Relaxed structures: Pm-3m LaZn(110) on P63mc GaN(11-20)

3 cells of LaZn(110) on 2 of GaN(11-20), with [1-10] along [0001]; the film is strained by −1.7% and −1.9% in the plane and +2.0% along its normal. The learned potential PET-MAD placed the film on the substrate, for up to three pairs of terminations. DFT then relaxed up to 6 Å on each side of the interface, with the rest of the substrate held and the rest of the film rigid, and the same atoms of each slab alone.

The interface (48 Ga, 15 La, 48 N and 15 Zn atoms), relaxed in r2SCAN+rVV10:
126
Lattice="5.1828 0 0 0 11.0241 0 0 0 44.8" pbc="T T F"
N 3.25 0.934 7.185
N 0.658 4.575 7.186
N 3.25 6.446 7.185
N 0.658 10.087 7.186
Ga 5.057 0.725 7.413
Ga 2.465 4.783 7.411
Ga 5.057 6.237 7.413
Ga 2.465 10.295 7.411
Ga 2.592 1.857 8.734
Ga 5.181 3.653 8.733
Ga 2.592 7.369 8.734
Ga 5.181 9.165 8.733
N 0.642 1.835 8.772
N 3.233 3.675 8.772
N 0.642 7.347 8.772
N 3.233 9.187 8.772
N 3.223 0.927 10.361
Ga 5.177 0.911 10.389
N 0.632 4.583 10.361
Ga 2.586 4.6 10.389
N 3.223 6.439 10.361
Ga 5.177 6.424 10.389
N 0.632 10.095 10.361
Ga 2.586 10.112 10.389
N 0.639 1.837 11.956
Ga 2.591 1.837 11.956
Ga 0 3.675 11.956
N 3.23 3.675 11.956
N 0.639 7.349 11.956
Ga 2.591 7.349 11.956
Ga 0 9.187 11.956
N 3.23 9.187 11.956
Ga 0 0.919 13.547
N 3.23 0.919 13.547
N 0.639 4.593 13.547
Ga 2.591 4.593 13.547
Ga 0 6.431 13.547
N 3.23 6.431 13.547
N 0.639 10.105 13.547
Ga 2.591 10.105 13.547
N 0.639 1.837 15.138
Ga 2.591 1.837 15.138
Ga 0 3.675 15.138
N 3.23 3.675 15.138
N 0.639 7.349 15.138
Ga 2.591 7.349 15.138
Ga 0 9.187 15.138
N 3.23 9.187 15.138
Ga 0 0.919 16.73
N 3.23 0.919 16.73
N 0.639 4.593 16.73
Ga 2.591 4.593 16.73
Ga 0 6.431 16.73
N 3.23 6.431 16.73
N 0.639 10.105 16.73
Ga 2.591 10.105 16.73
N 0.639 1.837 18.321
Ga 2.591 1.837 18.321
Ga 0 3.675 18.321
N 3.23 3.675 18.321
N 0.639 7.349 18.321
Ga 2.591 7.349 18.321
Ga 0 9.187 18.321
N 3.23 9.187 18.321
N 3.226 0.92 19.933
Ga 5.179 0.913 19.909
N 0.641 4.597 19.887
Ga 2.59 4.589 19.911
N 3.228 6.429 19.91
Ga 5.177 6.432 19.886
N 0.641 10.111 19.904
Ga 2.592 10.108 19.921
Ga 5.18 3.637 21.435
N 0.64 7.383 21.442
N 0.633 1.812 21.513
N 3.236 3.642 21.493
Ga 2.586 7.369 21.492
N 3.229 9.211 21.535
Ga 5.18 9.212 21.491
Ga 2.585 1.812 21.55
N 0.674 4.592 22.945
N 3.237 6.407 23.041
Ga 5.172 6.392 22.961
Ga 5.155 0.989 23.14
Ga 2.621 4.575 23.08
N 0.653 10.15 23.099
N 3.196 0.941 23.216
Ga 2.618 10.103 23.177
N 0.649 7.223 24.52
Ga 0.067 3.856 24.579
Ga 0.092 9.018 24.55
Ga 2.579 7.206 24.714
N 3.298 9.112 24.745
N 0.522 1.926 24.77
N 3.232 3.763 24.761
Ga 2.498 1.91 24.868
Zn 2.122 4.855 26.155
La 4.803 0.139 26.318
Zn 2.161 9.421 26.483
La 4.999 6.897 26.686
La 4.537 3.197 27.194
Zn 2.255 1.093 27.345
La 2.236 6.493 29.243
Zn 4.672 1.036 29.521
Zn 4.713 8.425 29.617
La 2.121 10.197 29.568
La 2.162 3.044 29.715
Zn 4.788 4.959 29.726
Zn 2.142 1.19 32.273
La 4.733 3.027 32.273
Zn 2.142 4.864 32.273
La 4.733 6.702 32.273
Zn 2.142 8.539 32.273
La 4.733 10.377 32.273
La 2.141 3.017 34.843
La 2.141 6.692 34.843
La 2.141 10.366 34.843
Zn 4.738 1.19 35.107
Zn 4.738 4.865 35.107
Zn 4.738 8.539 35.107
Zn 2.139 1.194 37.404
Zn 2.139 4.869 37.404
Zn 2.139 8.543 37.404
La 4.732 3.034 37.647
La 4.732 6.709 37.647
La 4.732 10.383 37.647

The strained slab of Pm-3m LaZn(110) alone (15 La and 15 Zn atoms), relaxed in r2SCAN+rVV10:
30
Lattice="5.1828 0 0 0 11.0241 0 0 0 24" pbc="T T F"
La 4.713 3.006 6.674
La 4.713 6.678 6.673
La 4.713 10.353 6.673
Zn 2.122 1.165 6.881
Zn 2.122 4.844 6.882
Zn 2.122 8.515 6.882
Zn 4.713 1.166 9.177
Zn 4.714 4.843 9.18
Zn 4.713 8.516 9.177
La 2.122 3.003 9.413
La 2.122 6.679 9.415
La 2.122 10.353 9.415
Zn 2.121 1.167 11.997
La 4.713 3.005 11.997
Zn 2.121 4.842 11.997
La 4.713 6.679 11.997
Zn 2.121 8.517 11.997
La 4.713 10.354 11.997
La 2.12 2.995 14.566
La 2.12 6.669 14.566
La 2.12 10.344 14.566
Zn 4.717 1.167 14.83
Zn 4.717 4.842 14.83
Zn 4.717 8.517 14.83
Zn 2.119 1.171 17.127
Zn 2.119 4.846 17.127
Zn 2.119 8.521 17.127
La 4.712 3.011 17.37
La 4.712 6.686 17.37
La 4.712 10.361 17.37
